Relaxed structures from a DFT study of a Si dangling bond (backed by two C and one N) near the interface of nitrided SiO2 on 4H-SiC(11-20)

They can include metastable forms and reference structures, such as a clean host or a free molecule. Learned potentials proposed many of the starting structures, and made any amorphous part.

A reaction's end (C68H6N13O60Si107, net moment 1 μB), relaxed in HSE06:
254
Lattice="10.6618 0 0 0 10.0772 0 0.2082 1.0451 27.3764" pbc="T T T"
C 2.747 2.094 0.541
Si 2.646 0.161 0.615
Si 9.923 5.43 0.709
Si 6.192 7.825 0.738
C 6.293 9.7 0.724
Si 7.999 0.405 0.755
Si 6.26 2.861 0.815
N 0.844 4.717 0.845
Si 4.595 5.289 0.806
Si 0.927 7.847 0.794
N 7.866 2.167 0.917
Si 1.084 2.975 0.917
N 6.217 4.611 0.917
N 4.624 7.045 0.916
N 9.986 7.168 0.913
N 0.998 9.619 0.859
C 8.927 4.679 2.144
C 3.617 9.657 2.144
Si 0.075 0.24 2.2
Si 5.365 0.279 2.223
C 10.671 2.116 2.185
Si 3.525 2.777 2.214
Si 8.904 2.784 2.221
C 3.599 4.669 2.24
Si 1.819 5.248 2.226
Si 7.157 5.291 2.225
C 1.871 7.155 2.23
C 7.198 7.178 2.172
Si 3.642 7.752 2.224
Si 8.968 7.812 2.206
C 8.956 9.708 2.17
C 5.33 2.159 2.263
Si 2.721 0.222 3.728
Si 8.064 0.258 3.75
Si 0.941 2.774 3.721
Si 9.823 5.294 3.747
Si 6.293 7.807 3.749
C 6.283 9.699 3.742
C 2.702 2.107 3.755
C 8.051 2.159 3.772
Si 6.258 2.774 3.778
C 0.926 4.662 3.773
C 6.284 4.667 3.779
Si 4.499 5.285 3.776
C 4.517 7.183 3.781
C 9.829 7.194 3.761
Si 0.96 7.796 3.763
C 0.94 9.687 3.755
Si 5.391 0.245 5.284
Si 0.062 0.253 5.292
C 0.055 2.143 5.286
C 5.379 2.139 5.303
Si 3.599 2.752 5.286
Si 8.944 2.768 5.301
C 3.604 4.645 5.299
C 8.938 4.657 5.286
Si 1.825 5.281 5.296
Si 7.166 5.288 5.303
C 1.844 7.177 5.297
C 7.177 7.183 5.285
Si 3.62 7.801 5.303
Si 8.95 7.808 5.295
C 3.615 9.685 5.278
C 8.946 9.697 5.285
C 2.715 2.138 6.83
C 8.049 2.142 6.836
Si 0.94 2.761 6.822
Si 6.272 2.766 6.83
C 0.944 4.65 6.833
C 6.275 4.655 6.835
Si 4.498 5.28 6.831
Si 9.834 5.285 6.822
C 4.508 7.176 6.836
C 9.839 7.18 6.826
Si 0.953 7.803 6.825
Si 6.281 7.804 6.819
C 0.948 9.691 6.832
C 6.279 9.692 6.819
Si 2.722 10.322 6.82
Si 8.055 10.327 6.824
C 7.176 7.179 8.349
C 5.38 2.141 8.359
C 10.714 2.137 8.363
Si 3.604 2.763 8.367
Si 8.939 2.762 8.37
C 3.608 4.652 8.366
C 8.941 4.651 8.36
Si 1.833 5.281 8.361
Si 7.168 5.286 8.362
C 1.843 7.176 8.355
Si 3.618 7.802 8.365
Si 8.95 7.802 8.355
C 3.612 9.692 8.361
C 8.947 9.691 8.36
Si 5.388 10.325 8.351
Si 10.722 10.322 8.372
C 2.713 2.138 9.913
C 8.043 2.139 9.909
Si 0.934 2.757 9.9
Si 6.268 2.766 9.887
C 0.941 4.646 9.896
C 6.276 4.655 9.897
Si 4.502 5.285 9.893
Si 9.828 5.278 9.896
C 4.515 7.181 9.902
C 9.845 7.173 9.885
Si 0.96 7.798 9.886
Si 6.29 7.804 9.88
C 0.95 9.687 9.921
C 6.282 9.692 9.879
Si 2.726 10.32 9.905
Si 8.058 10.323 9.895
C 10.705 2.131 11.435
C 5.383 2.15 11.417
Si 3.595 2.767 11.45
C 8.926 4.643 11.439
C 3.622 4.659 11.429
Si 1.837 5.27 11.42
Si 7.155 5.289 11.43
C 1.856 7.177 11.406
C 7.184 7.185 11.407
Si 3.636 7.801 11.441
Si 8.97 7.802 11.415
C 3.616 9.698 11.449
C 8.945 9.694 11.435
Si 5.402 10.327 11.406
Si 8.922 2.748 11.455
Si 10.721 10.311 11.469
Si 9.848 5.286 12.944
C 9.897 7.172 12.943
C 6.299 9.695 12.944
C 2.667 2.146 13.029
C 8.021 2.128 13.031
Si 0.891 2.722 12.997
Si 6.252 2.772 12.967
C 0.933 4.626 12.964
C 6.269 4.663 13.008
Si 4.484 5.291 12.984
C 4.561 7.174 13.005
Si 1.003 7.791 12.956
Si 6.326 7.799 12.96
Si 2.71 10.339 12.991
Si 8.076 10.301 12.998
C 0.955 9.679 13.069
N 5.223 2.144 14.241
N 2.021 7.107 14.219
N 10.575 2.004 14.309
N 3.492 4.627 14.297
N 7.332 7.14 14.256
N 9.015 9.579 14.334
Si 1.885 5.374 14.389
Si 7.248 5.385 14.449
Si 8.943 7.817 14.414
Si 5.348 10.46 14.355
Si 8.996 2.768 14.519
Si 3.645 2.876 14.451
C 9.003 4.671 14.531
Si 3.593 7.824 14.461
C 3.653 9.689 14.467
Si 10.601 10.332 14.548
H 3.144 10.045 15.371
O 6.337 10.124 15.579
O 0.922 5.165 15.709
O 9.646 7.114 15.727
H 8.421 2.279 15.79
O 6.475 4.946 15.8
Si 9.985 5.508 15.893
O 4.174 7.325 15.894
O 3.154 2.526 15.983
O 0.441 9.907 16.072
O 4.162 4.681 17.11
Si 5.741 5.053 17.213
Si 6.378 10.014 17.157
Si 3.342 3.324 17.395
O 9.553 5.074 17.393
Si 4.625 7.593 17.415
O 5.122 9.116 17.614
O 7.75 9.329 17.595
Si 0.528 9.976 17.701
O 6.404 1.406 17.777
O 5.826 6.565 17.761
O 0.402 1.446 18.117
O 1.91 3.578 18.069
O 6.407 4 18.234
O 1.94 9.428 18.271
O 3.412 7.331 18.448
O 4.222 2.511 18.496
O 10.066 9.164 18.555
Si 5.827 2.57 18.702
Si 0.948 2.667 18.994
Si 9.877 5.027 18.969
Si 8.518 9.288 19.004
O 0.436 6.038 19.321
Si 2.737 8.497 19.331
O 10.323 3.542 19.42
O 7.904 8.026 19.8
O 8.622 5.493 19.891
O 8.254 10.588 19.943
O 3.94 9.289 20.058
O 6.3 2.335 20.213
O 1.804 2.169 20.269
O 1.783 7.9 20.5
Si 0.66 6.781 20.741
Si 8.434 6.857 20.76
Si 7.194 1.208 20.952
O 9.899 7.379 21.246
O 6.134 10.154 21.449
Si 4.557 9.762 21.466
Si 2.354 1.829 21.728
O 3.729 1.015 21.825
O 1.041 5.71 21.906
O 7.459 6.615 22.017
O 8.046 1.965 22.11
O 1.173 0.991 22.466
O 4.305 8.576 22.532
O 2.695 3.161 22.596
O 9.684 4.11 22.658
O 7.002 4.218 22.933
Si 8.318 3.274 23.028
Si 0.185 5.149 23.157
Si 6.833 5.796 23.278
O 5.295 6.295 23.538
Si 4.915 7.865 23.843
O 10.203 6.327 24.027
O 6.364 8.507 24.083
Si 1.037 10.843 24.058
Si 2.387 3.384 24.159
O 1.232 4.512 24.22
O 1.904 9.585 24.52
O 10.155 10.753 24.463
O 8.576 2.777 24.559
O 7.692 5.981 24.649
O 1.694 2.061 24.791
O 8.871 8.257 25.027
O 7.547 10.505 24.973
O 3.63 3.762 25.089
Si 9.083 6.663 25.124
O 3.965 8.191 25.121
Si 8.864 1.314 25.179
Si 7.412 8.922 25.205
Si 2.828 9.154 25.78
H 0.516 4.159 25.94
H 0.42 2.623 26.518
Si 4.066 3.985 26.64
O 9.499 6.139 26.598
O 6.922 8.422 26.646
O 3.38 10.459 26.623
O 9.119 1.324 26.768
O 5.62 3.48 26.841
N 0.268 3.599 26.757
O 1.843 8.372 26.793
H 9.927 3.711 26.918
O 4.122 5.611 26.871
H 5.962 11.094 27.211

A reaction's end (C68H6N13O60Si107, net moment 1 μB), relaxed in HSE06:
254
Lattice="10.6618 0 0 0 10.0772 0 0.2082 1.0451 27.3764" pbc="T T T"
Si 2.632 0.179 0.638
C 2.719 2.136 0.609
Si 8.003 0.402 0.75
Si 0.955 2.9 0.696
Si 9.95 5.403 0.713
Si 6.199 7.819 0.738
C 6.292 9.693 0.734
Si 6.258 2.854 0.816
Si 4.586 5.286 0.814
Si 0.939 7.853 0.806
N 7.848 2.15 0.937
N 6.208 4.605 0.931
N 0.867 4.655 0.9
N 4.63 7.038 0.939
N 10.014 7.147 0.93
N 1.002 9.617 0.886
C 8.931 4.673 2.145
Si 0.076 0.252 2.208
Si 5.372 0.267 2.231
C 0.048 2.14 2.191
Si 3.58 2.747 2.236
Si 8.914 2.779 2.204
Si 1.815 5.281 2.24
Si 7.162 5.287 2.226
C 1.877 7.161 2.25
C 7.208 7.176 2.177
Si 3.65 7.755 2.236
Si 8.982 7.807 2.208
C 3.617 9.661 2.158
C 8.962 9.71 2.177
C 5.344 2.149 2.278
C 3.579 4.646 2.253
Si 2.717 0.223 3.738
Si 9.821 5.288 3.748
Si 8.067 0.255 3.754
C 2.692 2.122 3.759
C 8.061 2.156 3.774
Si 0.917 2.758 3.763
Si 6.27 2.771 3.788
C 0.933 4.652 3.781
C 6.283 4.665 3.784
Si 4.494 5.278 3.788
C 4.52 7.179 3.791
C 9.832 7.189 3.772
Si 0.958 7.799 3.78
Si 6.299 7.802 3.754
C 0.937 9.691 3.769
C 6.286 9.694 3.752
Si 0.058 0.245 5.307
Si 5.393 0.244 5.292
C 0.047 2.138 5.308
C 5.379 2.138 5.31
Si 3.599 2.755 5.299
Si 8.937 2.766 5.311
C 3.603 4.645 5.313
C 8.937 4.656 5.292
Si 1.827 5.279 5.31
Si 7.164 5.288 5.31
C 1.843 7.175 5.31
C 7.177 7.181 5.294
Si 3.621 7.801 5.311
Si 8.95 7.805 5.305
C 3.614 9.69 5.286
C 8.944 9.694 5.295
C 2.713 2.136 6.84
C 8.044 2.141 6.845
Si 0.938 2.761 6.84
Si 6.268 2.765 6.84
C 0.94 4.649 6.843
C 6.273 4.654 6.843
Si 4.497 5.281 6.843
Si 9.83 5.285 6.832
C 4.506 7.177 6.845
C 9.838 7.178 6.836
Si 0.951 7.801 6.838
Si 6.281 7.803 6.828
C 0.946 9.689 6.845
C 6.277 9.691 6.828
Si 2.721 10.321 6.831
Si 8.053 10.324 6.833
C 5.377 2.14 8.367
C 10.71 2.136 8.375
Si 3.602 2.762 8.378
Si 8.935 2.761 8.38
C 3.605 4.651 8.374
C 8.938 4.65 8.368
Si 1.83 5.282 8.373
Si 7.165 5.285 8.371
C 1.841 7.176 8.366
C 7.173 7.178 8.357
Si 3.615 7.802 8.376
Si 8.947 7.801 8.366
C 3.61 9.691 8.371
C 8.944 9.69 8.369
Si 5.386 10.324 8.361
Si 10.719 10.32 8.385
C 2.709 2.137 9.921
C 8.04 2.138 9.916
Si 0.93 2.756 9.912
Si 6.264 2.766 9.897
C 0.937 4.645 9.904
C 6.272 4.654 9.905
Si 4.499 5.284 9.903
Si 9.824 5.277 9.905
C 4.512 7.18 9.91
C 9.841 7.173 9.894
Si 0.956 7.797 9.897
Si 6.287 7.803 9.889
C 0.947 9.687 9.931
C 6.278 9.691 9.887
Si 2.722 10.319 9.916
Si 8.055 10.322 9.905
C 5.378 2.15 11.424
C 10.7 2.13 11.444
C 8.922 4.642 11.446
C 3.617 4.658 11.436
Si 1.833 5.27 11.431
Si 7.15 5.288 11.44
C 1.852 7.176 11.415
C 7.181 7.184 11.415
Si 3.632 7.801 11.45
Si 8.966 7.802 11.425
C 8.941 9.693 11.443
Si 5.398 10.326 11.415
Si 8.917 2.748 11.464
Si 3.59 2.766 11.46
C 3.612 9.698 11.457
Si 10.717 10.31 11.481
C 2.662 2.145 13.037
C 8.016 2.127 13.038
Si 0.886 2.721 13.008
Si 6.247 2.772 12.976
C 0.928 4.625 12.972
C 6.263 4.662 13.015
Si 4.478 5.291 12.993
Si 9.843 5.286 12.951
C 4.556 7.173 13.009
C 9.892 7.172 12.951
Si 0.998 7.791 12.967
Si 6.322 7.798 12.968
C 6.295 9.694 12.951
Si 2.705 10.339 13.002
Si 8.072 10.3 13.009
C 0.951 9.679 13.08
N 5.218 2.143 14.247
N 2.018 7.106 14.227
N 10.569 2.005 14.317
N 3.486 4.626 14.303
N 7.327 7.139 14.262
N 9.012 9.579 14.342
Si 1.879 5.374 14.4
Si 8.937 7.817 14.424
Si 5.344 10.459 14.364
Si 8.99 2.769 14.527
Si 3.639 2.876 14.462
C 8.996 4.671 14.532
Si 7.242 5.384 14.458
Si 3.59 7.822 14.466
C 3.649 9.688 14.474
Si 10.596 10.333 14.564
H 3.141 10.041 15.38
O 6.337 10.123 15.581
O 0.911 5.164 15.715
O 9.64 7.112 15.733
H 8.414 2.28 15.797
O 6.468 4.944 15.807
Si 9.974 5.504 15.898
O 4.185 7.316 15.888
O 3.145 2.523 15.989
O 0.436 9.916 16.087
O 4.154 4.675 17.111
Si 5.732 5.048 17.221
Si 6.374 10.012 17.161
Si 3.331 3.321 17.404
O 9.518 5.054 17.383
Si 4.619 7.587 17.415
O 5.117 9.11 17.609
O 7.75 9.335 17.596
Si 0.522 9.985 17.72
O 6.389 1.404 17.776
O 5.816 6.559 17.769
O 0.389 1.454 18.136
O 1.899 3.579 18.073
O 6.398 3.993 18.24
O 1.94 9.443 18.282
O 3.386 7.326 18.422
O 4.21 2.508 18.502
O 10.06 9.163 18.562
Si 5.816 2.564 18.71
Si 0.938 2.679 19.012
Si 9.849 5.036 18.961
Si 8.51 9.289 19.011
O 0.393 6.078 19.268
Si 2.731 8.488 19.328
O 10.315 3.562 19.424
O 7.871 8.031 19.796
O 8.598 5.501 19.886
O 8.256 10.594 19.944
O 3.958 9.235 20.059
O 6.291 2.326 20.217
O 1.793 2.191 20.286
O 1.767 7.895 20.487
Si 0.622 6.792 20.705
Si 8.409 6.865 20.76
Si 7.189 1.202 20.957
O 9.874 7.409 21.219
O 6.141 10.133 21.439
Si 4.564 9.745 21.459
Si 2.365 1.825 21.735
O 3.74 1.005 21.773
O 0.975 5.683 21.83
O 7.449 6.61 22.025
O 8.023 1.961 22.123
O 1.194 0.95 22.455
O 2.734 3.127 22.621
O 9.643 4.109 22.646
O 4.314 8.588 22.555
Si 8.293 3.271 23.041
O 6.977 4.218 22.957
Si 10.825 5.137 23.122
Si 6.834 5.798 23.299
O 5.3 6.302 23.575
H 2.6 6.76 23.563
Si 4.926 7.877 23.863
O 10.2 6.335 23.988
Si 1.041 10.824 24.048
O 1.236 4.514 24.125
O 6.394 8.493 24.076
Si 2.355 3.381 24.175
O 1.892 9.56 24.543
O 10.155 10.757 24.451
O 8.556 2.773 24.569
O 7.71 5.981 24.661
O 1.723 2.018 24.77
O 8.891 8.257 25.046
O 7.551 10.499 24.97
O 3.596 3.761 25.119
Si 9.113 6.662 25.115
Si 8.868 1.313 25.18
O 4.025 8.263 25.166
Si 7.43 8.917 25.205
Si 2.844 9.187 25.796
H 0.357 2.633 26.359
H 10.17 4.062 26.39
N 0.364 3.597 26.637
O 9.538 6.152 26.597
O 6.924 8.42 26.648
O 3.374 10.508 26.641
Si 4.029 4.001 26.654
O 9.109 1.282 26.772
O 1.89 8.385 26.827
O 5.582 3.481 26.868
O 4.108 5.626 26.884
H 5.962 11.084 27.22
